Crystal record: ZrTa4 (Fmmm)

This crystal was derived from TiNb4 (Fmmm; itself a constructed crystal) by replacing Nb by Ta, then replacing Ti by Zr.

How was it computed?
Structure relaxed by r2SCAN in the program VASP. Relaxed separately: PBEsol (VASP) and the machine-learned potential SevenNet-0.

Computing times, on virtual CPUs of a shared Intel Xeon server
Method | k-points | One run
r2SCAN (VASP) | 14×14×14 | 3.4 min on 6 CPUs
PBEsol (VASP) | 14×14×14 | 3.9 min on 2 CPUs
rMS-RPBEl (VASP) | 14×14×14 | 3.8 min on 6 CPUs
SevenNet-0 | n/a | under 1 s on 1 CPU
One run is the wall time to compute the 5-atom cell from scratch, at fixed geometry with those k-points, plus any analysis of its bands, orbitals and charges, which differs between methods.

The density of states is a broadened average over interpolated bands, and can be 20% or more from the value at the Fermi level itself.

Where are the atoms?
The crystal is orthorhombic (Fmmm). Its primitive cell in fractional coordinates:
a, b, c = 2.896, 2.896, 12.09 Å; α, β, γ = 94.56°, 85.44°, 70.31°
Zr 0 0 0
Ta 0.7983 0.2017 0.4033
Ta 0.2017 0.7983 0.5967
Ta 0.6065 0.3935 0.787
Ta 0.3935 0.6065 0.213

What does the calculation predict?
Property | Method and value
Formation energy (eV/atom) | r2SCAN gives 0.079, PBEsol gives 0.064, SevenNet-0 gives 0.067
Volume per atom (Å³) | r2SCAN gives 18.92, PBEsol gives 18.41, SevenNet-0 gives 19.09
Density of states at E_F (states/eV per atom) | r2SCAN gives 1.39, PBEsol gives 1.44

It has no band gap in r2SCAN, and the states at the Fermi level are mainly Ta d and Zr d.

What is known of its stability?
At 0 K, SevenNet-0 finds almost no stiffness against one strain. In r2SCAN it is unstable against its elements.